Relaxed structures from a DFT study of an O vacancy near the interface of amorphous Al2O3 on bixbyite In2O3(001)

They can include metastable forms and reference structures, such as a clean host or a free molecule. Learned potentials proposed many of the starting structures, and made any amorphous part.

A reaction's end (Al44HIn48O137, charge +1), relaxed in r2SCAN:
230
Lattice="10.1571 0 0 0 10.1571 0 0 0 26.5713" pbc="T T T"
O 6.937 1.197 0.013
O 9.6 3.208 0.084
O 6.543 3.988 0.218
O 2.056 4.562 0.199
O 3.87 9.411 0.347
In 0.188 5.022 0.906
In 5.054 5.351 0.997
In 2.644 7.762 0.965
In 7.545 7.786 1.043
In 0.194 9.793 1.081
In 2.664 2.766 1.204
In 5.248 0.521 1.295
In 7.875 2.683 1.279
H 7.434 5.362 1.64
O 9.296 1.188 2.142
O 1.216 6.426 2.124
O 4.125 3.991 2.25
O 6.949 5.997 2.205
O 6.25 8.975 2.156
O 4.039 6.753 2.3
O 9.021 8.599 2.445
O 1.685 9.125 2.429
O 3.597 1.31 2.551
O 1.221 3.654 2.588
O 6.452 1.624 2.697
In 2.605 5.187 3.332
In 7.805 0.043 3.374
In 9.978 2.586 3.721
In 0.434 7.715 3.66
In 5.405 7.753 3.695
In 4.867 2.636 3.782
In 2.614 0.127 4.012
In 7.804 5.072 4.042
O 1.335 1.677 4.85
O 9.058 6.732 4.785
O 3.929 8.704 4.776
O 8.721 1.196 4.907
O 6.409 3.602 4.861
O 3.61 4.097 4.912
O 1.692 6.325 4.876
O 6.725 9.13 4.864
O 6.289 6.36 5.045
O 1.196 9.073 5.215
O 4.059 1.296 5.294
O 9.215 3.952 5.255
In 5.197 4.867 6.23
In 0.134 5.545 6.241
In 7.722 7.725 6.194
In 2.625 7.75 6.242
In 5.187 9.942 6.242
In 0.131 0.451 6.269
In 7.75 2.637 6.269
In 2.667 2.671 6.266
O 6.304 1.324 7.209
O 1.248 4.018 7.221
O 4.098 6.42 7.174
O 9.142 9.071 7.181
O 8.698 6.325 7.538
O 1.693 1.249 7.598
O 6.781 4.114 7.555
O 6.383 8.697 7.607
O 3.608 9.176 7.559
O 9.094 1.689 7.672
O 4.011 3.646 7.68
O 1.312 6.782 7.658
In 7.72 0.124 8.426
In 2.673 5.22 8.451
In 0.477 2.682 8.791
In 5.556 2.695 8.803
In 4.843 7.771 8.769
In 9.927 7.765 8.775
In 2.664 0.152 9.132
In 7.749 5.235 9.107
O 3.997 1.729 9.943
O 9.102 3.662 9.88
O 6.407 6.822 9.851
O 1.312 8.745 9.892
O 8.709 9.198 9.948
O 6.78 1.272 9.953
O 1.699 4.116 9.997
O 3.622 6.373 9.966
O 6.354 4.061 10.317
O 9.179 6.425 10.332
O 4.081 9.145 10.326
O 1.242 1.356 10.372
In 5.182 0.533 11.343
In 7.783 2.714 11.293
In 0.133 4.883 11.32
In 5.247 5.614 11.304
In 2.67 7.82 11.312
In 7.718 7.789 11.303
In 0.108 9.992 11.32
In 2.667 2.683 11.366
O 4.125 4.047 12.182
O 6.276 9.14 12.243
O 1.228 6.438 12.348
O 9.179 1.38 12.386
O 6.414 1.827 12.633
O 6.801 6.37 12.628
O 8.754 4.128 12.664
O 4.025 6.889 12.694
O 9.091 8.767 12.659
O 1.681 9.203 12.668
O 1.36 3.663 12.777
O 3.619 1.326 12.861
In 7.671 0.152 13.433
In 2.728 5.286 13.403
In 0.41 7.753 13.819
In 4.93 2.779 13.85
In 9.985 2.753 13.945
In 5.502 7.771 13.948
In 7.89 5.337 14.18
In 2.546 0.098 14.287
O 3.888 4.332 14.837
O 8.937 7.004 14.912
O 6.973 8.992 14.883
O 4.151 9.095 15.021
O 1.077 1.461 15.114
O 6.736 3.611 15.077
O 8.688 1.157 15.203
O 5.808 1.3 15.187
O 2.123 6.329 15.247
O 6.122 6.194 15.282
O 9.374 4.197 15.386
O 1.11 8.95 15.444
Al 7.266 2.042 15.787
Al 7.999 8.112 15.942
Al 4.77 0.221 16.074
Al 10.143 0.22 16.11
Al 6.015 4.758 16.247
O 3.349 1.235 16.323
Al 3.106 5.001 16.303
O 1.654 3.942 16.465
Al 1.73 7.381 16.662
Al 1.914 2.152 16.771
Al 0.096 4.823 16.769
O 9.13 9.098 16.923
O 4.646 4.119 17.167
O 0.196 6.553 17.258
O 7.474 4.907 17.376
O 7.048 7.659 17.35
O 5.65 10.012 17.524
O 0.611 1.138 17.556
O 7.343 2.122 17.553
O 3.053 6.278 17.595
O 1.452 8.601 17.988
Al 9.855 8.148 18.333
Al 8.032 3.531 18.421
O 9.803 4.009 18.393
Al 7.468 6.338 18.384
O 2.425 2.837 18.545
Al 5.881 8.461 18.469
Al 4.151 3.244 18.603
Al 6.543 0.894 18.704
O 4.204 8.246 18.955
O 5.949 6.513 19.232
Al 0.739 0.736 19.288
Al 3.822 6.436 19.291
Al 2.593 8.785 19.29
O 5.014 1.848 19.391
O 8.779 6.987 19.423
Al 1.103 3.615 19.491
O 6.842 9.449 19.567
O 9.747 9.535 19.629
O 6.917 3.943 19.708
O 4.209 4.598 19.722
O 2.436 0.305 19.784
O 7.716 1.478 20.031
O 2.209 7.281 20.11
O 0.282 2.2 20.22
Al 5.909 5.297 20.601
Al 8.234 9.892 20.649
O 1.828 4.74 20.666
Al 3.937 1.033 20.772
Al 6.506 2.585 20.91
O 4.392 6.363 21.204
Al 8.506 6.848 21.226
Al 1.553 6.349 21.431
O 3.098 2.445 21.549
Al 3.632 4.239 21.508
Al 9.325 2.311 21.645
O 5.561 1.229 21.735
O 7.266 5.738 21.688
O 5.453 3.943 21.791
O 7.868 8.434 21.787
O 3.737 9.511 21.774
O 9.156 0.572 22.044
O 10.005 6.2 21.952
O 7.795 3.005 22.087
Al 4.002 7.754 22.19
O 0.235 3.414 22.593
O 2.366 7.313 22.743
O 1.482 0.958 22.986
Al 1.914 2.817 22.951
Al 6.917 4.247 23.066
O 2.855 4.458 23.121
Al 2.934 0.003 23.198
Al 6.942 8.36 23.331
Al 10.147 0.086 23.413
Al 9.962 5.003 23.36
Al 5.715 1.205 23.475
O 5.223 7.802 23.499
O 0.132 8.575 23.935
O 6.886 10.057 24.011
O 4.095 0.935 24.132
O 8.43 4.715 24.121
O 6.111 5.418 24.131
O 6.193 2.728 24.184
O 7.954 7.421 24.404
O 0.887 5.853 24.51
Al 1.769 7.636 24.474
O 2.547 9.278 24.624
O 1.687 3.033 24.729
O 9.47 1.062 24.802
Al 4.891 6.458 24.831
Al 2.48 4.793 25.01
Al 7.502 5.838 25.194
O 3.178 6.738 25.306
Al 7.9 0.397 25.402
Al 9.463 7.8 25.363
Al 0.446 2.205 25.635
O 4.275 4.564 25.601
Al 3.226 0.421 25.748
Al 5.378 3.158 25.677
O 6.05 6.771 26.249
O 0.893 8.03 26.303
O 8.614 9.165 26.292
O 4.233 1.932 26.468
O 8.799 6.35 26.491
O 1.573 1.091 26.566

A reaction's end (Al44HIn48O137, charge +1), relaxed in r2SCAN:
230
Lattice="10.1571 0 0 0 10.1571 0 0 0 26.5713" pbc="T T T"
O 6.882 4.24 0.035
O 9.878 3.379 0.219
O 2.223 4.623 0.196
In 0.377 5.474 0.236
O 3.903 9.27 0.363
In 2.967 2.789 1.038
In 5.268 5.353 1.052
In 2.651 7.747 1.083
In 7.577 7.728 1.139
In 0.205 9.801 1.084
In 5.242 0.447 1.395
In 8.052 2.971 1.413
H 0.795 3.654 1.833
O 9.328 1.205 2.117
O 1.18 6.321 2.082
O 6.307 9.018 2.158
O 4.267 3.964 2.256
O 4.006 6.69 2.31
O 6.758 6.231 2.427
O 9.068 8.607 2.447
O 1.679 9.101 2.443
O 3.611 1.29 2.552
O 1.387 3.422 2.577
O 6.483 1.628 2.683
In 2.681 5.182 3.279
In 7.813 0.046 3.361
In 0.437 7.653 3.646
In 5.521 7.623 3.67
In 9.963 2.5 3.777
In 4.902 2.589 3.805
In 7.761 5.058 3.937
In 2.648 0.084 4.018
O 3.994 8.631 4.723
O 1.713 6.273 4.828
O 9.069 6.681 4.758
O 6.775 9.074 4.849
O 8.733 1.135 4.93
O 1.35 1.63 4.86
O 6.421 3.571 4.873
O 3.607 4.056 4.887
O 9.209 3.93 5.2
O 6.33 6.308 5.186
O 1.228 9.026 5.204
O 4.07 1.244 5.297
In 5.213 4.825 6.244
In 0.138 5.505 6.208
In 2.664 7.701 6.202
In 7.742 7.668 6.2
In 5.224 9.877 6.209
In 0.156 0.39 6.282
In 2.681 2.637 6.262
In 7.763 2.617 6.269
O 6.316 1.285 7.192
O 1.248 3.984 7.205
O 4.094 6.376 7.181
O 9.159 9.026 7.183
O 8.729 6.277 7.541
O 3.624 9.141 7.533
O 1.706 1.219 7.596
O 6.796 4.063 7.575
O 1.324 6.753 7.62
O 6.402 8.664 7.611
O 9.109 1.656 7.664
O 4.017 3.61 7.673
In 7.726 0.093 8.416
In 2.672 5.198 8.439
In 0.482 2.657 8.785
In 5.568 2.659 8.796
In 4.848 7.744 8.756
In 9.947 7.726 8.765
In 2.681 0.123 9.116
In 7.755 5.209 9.108
O 6.411 6.799 9.846
O 4.002 1.71 9.94
O 9.11 3.637 9.882
O 1.321 8.722 9.881
O 8.72 9.174 9.94
O 6.79 1.247 9.95
O 1.7 4.098 9.987
O 3.622 6.352 9.965
O 6.353 4.04 10.321
O 9.183 6.405 10.331
O 4.09 9.126 10.317
O 1.251 1.333 10.364
In 5.183 0.519 11.338
In 7.784 2.698 11.291
In 0.135 4.866 11.315
In 5.249 5.6 11.3
In 2.673 7.805 11.305
In 7.721 7.776 11.293
In 0.11 9.976 11.307
In 2.666 2.668 11.358
O 4.119 4.04 12.182
O 6.277 9.129 12.238
O 1.224 6.429 12.344
O 9.185 1.37 12.382
O 6.412 1.817 12.633
O 6.798 6.366 12.625
O 8.75 4.122 12.665
O 4.024 6.885 12.694
O 9.09 8.758 12.653
O 1.68 9.191 12.663
O 1.359 3.653 12.772
O 3.613 1.323 12.86
In 7.677 0.147 13.422
In 2.721 5.284 13.397
In 4.923 2.785 13.842
In 0.408 7.747 13.818
In 9.975 2.758 13.944
In 5.494 7.784 13.942
In 7.886 5.345 14.177
In 2.53 0.103 14.28
O 3.881 4.347 14.839
O 8.927 7.015 14.917
O 6.964 9.009 14.879
O 4.138 9.113 15.024
O 1.068 1.473 15.118
O 6.723 3.628 15.07
O 8.676 1.174 15.201
O 5.787 1.322 15.193
O 2.101 6.348 15.242
O 6.114 6.215 15.28
O 9.366 4.207 15.388
O 1.092 8.965 15.444
Al 7.252 2.059 15.782
Al 7.985 8.127 15.94
Al 4.747 0.244 16.077
Al 10.128 0.24 16.113
Al 5.997 4.776 16.237
O 3.332 1.257 16.345
Al 3.091 5.027 16.298
O 1.641 3.966 16.468
Al 1.708 7.408 16.657
Al 1.895 2.175 16.773
Al 0.081 4.846 16.77
O 9.112 9.121 16.924
O 4.63 4.15 17.17
O 0.18 6.576 17.265
O 7.026 7.688 17.349
O 7.46 4.933 17.369
O 7.324 2.152 17.548
O 5.631 10.042 17.526
O 0.583 1.175 17.562
O 3.039 6.311 17.588
O 1.43 8.63 17.984
Al 9.834 8.184 18.336
Al 8.013 3.559 18.42
O 9.788 4.039 18.404
Al 7.44 6.363 18.378
Al 5.866 8.499 18.47
O 2.4 2.872 18.556
Al 4.13 3.273 18.603
Al 6.518 0.928 18.701
O 4.186 8.284 18.963
O 5.915 6.542 19.222
Al 0.719 0.788 19.298
Al 3.814 6.469 19.277
Al 2.571 8.824 19.283
O 4.99 1.879 19.39
O 8.746 7.025 19.422
Al 1.088 3.652 19.503
O 6.833 9.486 19.566
O 9.734 9.582 19.637
O 6.891 3.989 19.698
O 4.176 4.629 19.722
O 2.413 0.346 19.773
O 7.694 1.522 20.02
O 2.185 7.311 20.099
O 0.271 2.251 20.256
Al 5.883 5.331 20.596
Al 8.226 9.96 20.648
O 1.805 4.76 20.714
Al 3.912 1.065 20.772
Al 6.503 2.626 20.909
O 4.366 6.384 21.209
Al 8.455 6.902 21.222
Al 1.49 6.386 21.398
Al 3.617 4.267 21.515
O 3.077 2.472 21.556
O 5.553 1.247 21.727
Al 9.331 2.393 21.692
O 7.204 5.814 21.699
O 5.433 3.969 21.781
O 7.879 8.51 21.784
O 3.671 9.528 21.751
O 9.949 6.223 21.938
O 9.138 0.656 22.072
O 7.798 3.108 22.059
Al 3.946 7.779 22.161
O 0.247 3.461 22.693
O 2.307 7.294 22.729
O 1.49 0.987 23.042
Al 1.939 2.836 23.003
Al 6.828 4.29 23.087
O 2.94 4.424 23.184
Al 2.909 10.14 23.21
Al 6.971 8.458 23.325
Al 9.849 5.061 23.367
O 5.222 7.957 23.438
Al 10.122 0.184 23.451
Al 5.699 1.224 23.466
O 0.106 8.684 23.959
O 4.095 0.887 24.124
O 6.216 2.744 24.134
O 8.331 4.734 24.132
O 6.919 10.134 24.06
O 5.963 5.451 24.171
O 7.869 7.416 24.382
Al 1.754 7.567 24.482
O 0.583 6.04 24.587
O 2.613 9.168 24.615
O 1.826 3.024 24.801
Al 4.975 6.75 24.777
O 9.514 1.189 24.857
Al 2.93 4.596 25.057
O 3.251 6.51 25.129
Al 7.386 5.746 25.308
Al 9.38 7.84 25.276
Al 7.937 0.536 25.448
Al 0.555 2.247 25.721
Al 3.299 0.299 25.759
Al 5.779 2.939 25.828
O 4.44 4.135 25.915
O 6.009 6.871 26.264
O 0.916 7.911 26.302
O 8.611 9.246 26.298
O 7.014 1.576 26.501
O 4.41 1.68 26.477
O 8.729 6.456 26.459
O 1.658 1.043 26.558

A reaction's end (Al44HIn48O137, charge +1), relaxed in r2SCAN:
230
Lattice="10.1571 0 0 0 10.1571 0 0 0 26.5713" pbc="T T T"
O 1.538 1.113 0.002
O 9.564 3.246 0.119
O 6.534 4.03 0.167
O 2.011 4.58 0.196
O 3.829 9.439 0.339
In 0.146 5.089 0.859
In 2.612 7.766 0.937
In 5.127 5.41 1.056
In 7.503 7.769 1.068
In 0.167 9.767 1.062
In 7.816 2.71 1.22
In 2.67 2.804 1.187
In 5.223 0.565 1.259
O 9.255 1.197 2.076
O 1.134 6.413 2.142
O 6.248 9.101 2.123
O 4.14 4.011 2.239
O 6.602 6.351 2.345
O 3.905 6.764 2.279
O 1.658 9.128 2.425
O 3.599 1.33 2.542
O 9.008 8.604 2.46
O 1.224 3.638 2.592
O 6.465 1.708 2.657
In 7.768 0.059 3.335
In 2.602 5.204 3.313
In 10.101 2.405 3.638
In 5.45 7.715 3.613
In 7.604 5.158 3.705
In 0.411 7.702 3.675
In 4.873 2.651 3.776
In 2.678 0.074 3.987
H 9.261 4.376 4.621
O 3.989 8.673 4.748
O 6.466 3.607 4.842
O 9.08 6.596 4.782
O 6.775 9.102 4.841
O 8.76 1.194 4.858
O 1.41 1.6 4.851
O 3.635 4.095 4.908
O 1.728 6.323 4.889
O 6.295 6.355 5.104
O 1.231 9.036 5.216
O 4.114 1.278 5.28
O 9.548 3.803 5.353
In 7.761 2.606 6.23
In 5.249 4.86 6.233
In 2.693 7.739 6.233
In 7.745 7.662 6.169
In 5.241 9.906 6.21
In 0.172 0.418 6.265
In 2.718 2.656 6.262
In 0.236 5.599 6.314
O 6.344 1.297 7.189
O 4.135 6.402 7.196
O 9.171 9.044 7.162
O 1.327 4.027 7.256
O 6.851 4.081 7.544
O 3.657 9.175 7.546
O 1.728 1.244 7.592
O 9.132 1.687 7.628
O 8.761 6.311 7.554
O 6.428 8.671 7.594
O 4.073 3.628 7.673
O 1.384 6.809 7.697
In 7.755 0.104 8.404
In 2.74 5.205 8.475
In 0.514 2.676 8.784
In 5.605 2.673 8.794
In 4.885 7.767 8.767
In 9.962 7.768 8.788
In 2.703 0.147 9.124
In 7.788 5.221 9.107
O 6.446 6.81 9.845
O 6.821 1.258 9.94
O 4.032 1.725 9.94
O 9.139 3.647 9.877
O 1.346 8.751 9.898
O 8.742 9.196 9.942
O 1.736 4.111 10.01
O 3.666 6.371 9.981
O 6.385 4.051 10.309
O 9.211 6.417 10.337
O 4.114 9.14 10.32
O 1.272 1.352 10.364
In 5.21 0.529 11.339
In 7.812 2.704 11.29
In 0.163 4.875 11.323
In 5.281 5.606 11.306
In 2.7 7.82 11.315
In 7.748 7.783 11.301
In 0.139 9.991 11.322
In 2.693 2.676 11.369
O 4.153 4.044 12.185
O 6.302 9.134 12.236
O 1.253 6.436 12.344
O 9.205 1.376 12.385
O 6.437 1.821 12.628
O 6.824 6.367 12.625
O 8.774 4.125 12.661
O 4.048 6.887 12.697
O 9.116 8.764 12.655
O 1.703 9.198 12.67
O 1.383 3.658 12.783
O 3.637 1.322 12.859
In 7.695 0.147 13.43
In 2.748 5.287 13.402
In 4.946 2.778 13.848
In 0.428 7.742 13.822
In 10 2.754 13.948
In 5.516 7.776 13.947
In 7.901 5.333 14.181
In 2.553 0.101 14.29
O 3.905 4.343 14.842
O 8.944 7.004 14.909
O 6.984 8.995 14.879
O 4.159 9.098 15.019
O 1.079 1.458 15.114
O 6.737 3.61 15.073
O 8.691 1.158 15.202
O 5.809 1.301 15.187
O 2.115 6.332 15.242
O 6.134 6.197 15.275
O 9.374 4.194 15.387
O 1.113 8.95 15.446
Al 7.269 2.042 15.787
Al 7.999 8.106 15.942
Al 4.769 0.225 16.074
Al 10.142 0.215 16.111
Al 6.004 4.759 16.236
O 3.347 1.238 16.324
Al 3.101 5.004 16.303
O 1.651 3.943 16.461
Al 1.722 7.384 16.663
Al 1.91 2.152 16.775
Al 0.092 4.823 16.771
O 9.127 9.095 16.922
O 4.64 4.124 17.169
O 0.19 6.553 17.259
O 7.037 7.664 17.349
O 7.462 4.909 17.372
O 5.642 10.016 17.526
O 0.603 1.14 17.555
O 7.338 2.122 17.553
O 3.044 6.285 17.59
O 1.439 8.605 17.988
Al 9.844 8.148 18.337
Al 8.017 3.536 18.42
O 9.791 4.01 18.391
Al 7.45 6.339 18.382
O 2.413 2.841 18.545
Al 5.868 8.464 18.47
Al 4.14 3.25 18.604
Al 6.532 0.897 18.706
O 4.188 8.253 18.956
O 5.931 6.519 19.23
Al 0.72 0.737 19.288
Al 3.804 6.443 19.292
Al 2.578 8.792 19.292
O 5.001 1.855 19.393
O 8.761 6.988 19.422
Al 1.087 3.613 19.492
O 6.829 9.452 19.567
O 9.729 9.536 19.632
O 6.897 3.947 19.703
O 4.187 4.606 19.719
O 2.418 0.312 19.782
O 7.699 1.482 20.037
O 2.187 7.283 20.104
O 0.262 2.2 20.218
Al 5.885 5.301 20.598
O 1.806 4.744 20.663
Al 8.214 9.893 20.657
Al 3.913 1.04 20.774
Al 6.478 2.587 20.908
O 4.367 6.371 21.201
Al 8.479 6.852 21.225
Al 1.524 6.354 21.424
Al 3.605 4.245 21.508
Al 9.293 2.315 21.636
O 3.07 2.453 21.551
O 5.534 1.231 21.735
O 7.242 5.74 21.685
O 5.425 3.947 21.783
O 7.84 8.436 21.788
O 3.704 9.516 21.774
O 9.977 6.205 21.949
O 9.13 0.579 22.05
O 7.766 3.01 22.085
Al 3.971 7.758 22.192
O 0.201 3.425 22.582
O 2.328 7.323 22.735
O 1.45 0.974 22.988
Al 1.877 2.83 22.953
Al 6.887 4.249 23.064
O 2.821 4.468 23.122
Al 2.899 0.011 23.194
Al 6.907 8.35 23.332
Al 10.117 0.104 23.425
Al 9.921 5.009 23.358
Al 5.684 1.206 23.477
O 5.187 7.799 23.499
O 0.088 8.589 23.939
O 6.856 10.054 24.006
O 4.061 0.936 24.129
O 8.396 4.71 24.13
O 6.073 5.413 24.123
O 6.149 2.74 24.17
O 7.922 7.405 24.395
O 0.838 5.869 24.512
Al 1.725 7.651 24.46
O 2.493 9.296 24.621
O 1.633 3.057 24.732
O 9.438 1.078 24.82
Al 4.844 6.44 24.839
Al 2.442 4.819 25.01
Al 7.453 5.826 25.21
O 3.126 6.759 25.293
Al 7.869 0.388 25.398
Al 9.414 7.797 25.356
Al 5.335 3.213 25.648
O 4.235 4.612 25.602
Al 3.183 0.438 25.741
Al 0.406 2.23 25.658
O 6.019 6.792 26.222
O 0.848 8.029 26.306
O 8.573 9.16 26.296
O 4.201 1.971 26.444
O 6.903 1.222 26.548
O 8.762 6.358 26.491

A reaction's end (Al44HIn48O137, charge +1), relaxed in r2SCAN:
230
Lattice="10.1571 0 0 0 10.1571 0 0 0 26.5713" pbc="T T T"
O 1.557 1.099 0.007
O 9.594 3.236 0.07
O 6.534 3.967 0.201
O 2.059 4.529 0.179
O 3.865 9.429 0.336
In 0.204 5.075 0.794
In 2.666 7.744 0.92
In 7.566 7.719 1.133
In 0.198 9.794 1.08
In 7.862 2.65 1.176
In 2.673 2.774 1.205
In 5.252 5.376 1.161
In 5.252 0.535 1.27
O 9.291 1.237 2.122
O 1.161 6.413 2.104
O 6.281 9.053 2.137
O 4.14 3.998 2.241
O 3.979 6.752 2.294
O 1.702 9.121 2.411
O 3.613 1.317 2.542
H 8.466 4.037 2.522
O 6.768 6.251 2.481
O 9.048 8.636 2.46
O 1.214 3.658 2.577
O 6.476 1.693 2.653
In 7.794 0.074 3.348
In 2.605 5.204 3.296
In 0.455 7.729 3.647
In 10.03 2.564 3.716
In 5.489 7.702 3.652
In 4.875 2.65 3.768
In 2.665 0.098 3.993
In 7.727 5.202 4.06
O 3.987 8.674 4.747
O 1.374 1.656 4.84
O 6.419 3.644 4.822
O 9.069 6.765 4.777
O 8.746 1.219 4.877
O 3.615 4.106 4.903
O 1.7 6.328 4.853
O 6.767 9.138 4.853
O 9.197 3.994 5.135
O 6.29 6.4 5.222
O 1.231 9.074 5.205
O 4.09 1.293 5.276
In 7.763 2.66 6.223
In 5.193 4.867 6.248
In 0.138 5.547 6.205
In 2.657 7.743 6.218
In 7.736 7.744 6.218
In 5.216 9.929 6.215
In 0.156 0.449 6.254
In 2.687 2.668 6.252
O 6.328 1.334 7.174
O 1.24 4.016 7.188
O 4.083 6.414 7.194
O 9.167 9.083 7.178
O 6.799 4.101 7.542
O 8.723 6.318 7.531
O 3.625 9.18 7.538
O 1.708 1.254 7.588
O 9.11 1.71 7.63
O 1.318 6.785 7.631
O 6.399 8.721 7.623
O 4.014 3.642 7.678
In 7.74 0.143 8.411
In 2.666 5.228 8.442
In 0.486 2.684 8.776
In 5.572 2.687 8.786
In 4.85 7.775 8.762
In 9.945 7.761 8.767
In 2.677 0.15 9.117
In 7.76 5.232 9.095
O 6.415 6.818 9.837
O 6.792 1.274 9.94
O 4.009 1.727 9.931
O 9.11 3.657 9.871
O 1.325 8.743 9.883
O 8.722 9.2 9.934
O 1.702 4.115 9.98
O 3.625 6.372 9.966
O 6.361 4.059 10.302
O 9.188 6.423 10.323
O 4.088 9.145 10.317
O 1.249 1.355 10.357
In 5.189 0.532 11.335
In 7.788 2.714 11.287
In 0.139 4.88 11.313
In 5.252 5.61 11.293
In 2.678 7.818 11.308
In 7.725 7.789 11.289
In 0.116 9.991 11.311
In 2.674 2.68 11.355
O 4.131 4.044 12.175
O 6.283 9.138 12.233
O 1.232 6.434 12.343
O 9.184 1.377 12.379
O 6.419 1.824 12.625
O 6.806 6.368 12.617
O 9.096 8.764 12.648
O 8.758 4.126 12.657
O 4.03 6.886 12.69
O 1.685 9.2 12.662
O 1.364 3.658 12.764
O 3.622 1.323 12.851
In 7.677 0.147 13.428
In 2.733 5.284 13.398
In 4.933 2.774 13.846
In 0.411 7.75 13.815
In 9.991 2.749 13.94
In 5.508 7.768 13.941
In 7.892 5.333 14.174
In 2.549 0.095 14.283
O 3.888 4.325 14.833
O 8.938 7.001 14.906
O 6.978 8.986 14.878
O 4.156 9.091 15.013
O 1.077 1.455 15.109
O 6.737 3.605 15.074
O 8.689 1.151 15.2
O 5.81 1.293 15.182
O 2.125 6.322 15.246
O 6.125 6.187 15.275
O 9.376 4.192 15.378
O 1.111 8.945 15.441
Al 7.267 2.036 15.786
Al 7.998 8.104 15.941
Al 4.772 0.214 16.071
Al 10.143 0.211 16.108
Al 6.015 4.753 16.243
O 3.35 1.228 16.316
Al 3.104 4.993 16.301
O 1.653 3.934 16.461
Al 1.728 7.372 16.663
Al 1.914 2.144 16.769
Al 0.094 4.815 16.765
O 9.13 9.089 16.922
O 4.646 4.112 17.163
O 0.193 6.545 17.255
O 7.471 4.901 17.376
O 7.045 7.652 17.35
O 5.649 10.006 17.524
O 0.612 1.128 17.554
O 7.343 2.115 17.552
O 3.048 6.268 17.596
O 1.45 8.591 17.99
Al 9.853 8.14 18.335
Al 8.028 3.525 18.421
O 9.8 4 18.388
Al 7.465 6.331 18.387
O 2.424 2.829 18.54
Al 5.877 8.454 18.471
Al 4.15 3.238 18.601
Al 6.542 0.887 18.706
O 4.198 8.236 18.952
O 5.949 6.51 19.239
Al 0.736 0.726 19.288
Al 3.814 6.429 19.296
Al 2.589 8.775 19.296
O 5.013 1.842 19.391
O 8.778 6.977 19.426
Al 1.099 3.605 19.487
O 6.838 9.443 19.568
O 9.741 9.527 19.631
O 6.915 3.937 19.71
O 4.207 4.593 19.718
O 2.433 0.296 19.786
O 7.713 1.472 20.037
O 2.201 7.272 20.116
O 0.277 2.19 20.216
Al 5.906 5.292 20.606
O 1.822 4.732 20.658
Al 8.226 9.879 20.657
Al 3.936 1.022 20.774
Al 6.498 2.579 20.914
O 4.382 6.354 21.208
Al 8.504 6.838 21.232
Al 1.552 6.337 21.439
O 3.094 2.438 21.542
Al 3.626 4.232 21.502
Al 9.31 2.299 21.636
O 5.554 1.222 21.737
O 7.265 5.727 21.693
O 5.445 3.938 21.791
O 7.856 8.419 21.793
O 3.734 9.493 21.779
O 9.147 0.562 22.047
O 10.004 6.191 21.961
O 7.785 2.996 22.094
Al 3.999 7.734 22.217
O 0.221 3.404 22.585
O 2.356 7.301 22.759
Al 1.9 2.804 22.934
O 1.473 0.947 22.966
Al 6.912 4.24 23.075
O 2.832 4.454 23.107
Al 2.926 10.151 23.194
Al 6.921 8.331 23.339
Al 10.142 0.078 23.413
Al 9.957 4.989 23.363
Al 5.711 1.198 23.48
O 5.209 7.773 23.528
O 0.114 8.566 23.939
O 6.879 10.038 24.001
O 4.087 0.926 24.127
O 8.431 4.705 24.136
O 6.12 5.415 24.14
O 6.172 2.731 24.181
O 7.948 7.414 24.419
O 0.883 5.827 24.529
Al 1.756 7.641 24.486
O 2.513 9.295 24.628
O 1.68 3.012 24.714
O 9.464 1.047 24.814
Al 4.868 6.39 24.895
Al 2.475 4.772 24.996
Al 7.498 5.832 25.21
O 3.158 6.775 25.346
Al 7.896 0.349 25.395
Al 9.444 7.809 25.376
Al 0.438 2.205 25.636
O 4.262 4.609 25.563
Al 3.216 0.432 25.742
Al 5.337 3.202 25.654
O 6.072 6.74 26.284
O 0.879 8.02 26.303
O 8.605 9.147 26.324
O 6.923 1.169 26.546
O 4.217 1.956 26.45
O 8.803 6.341 26.503
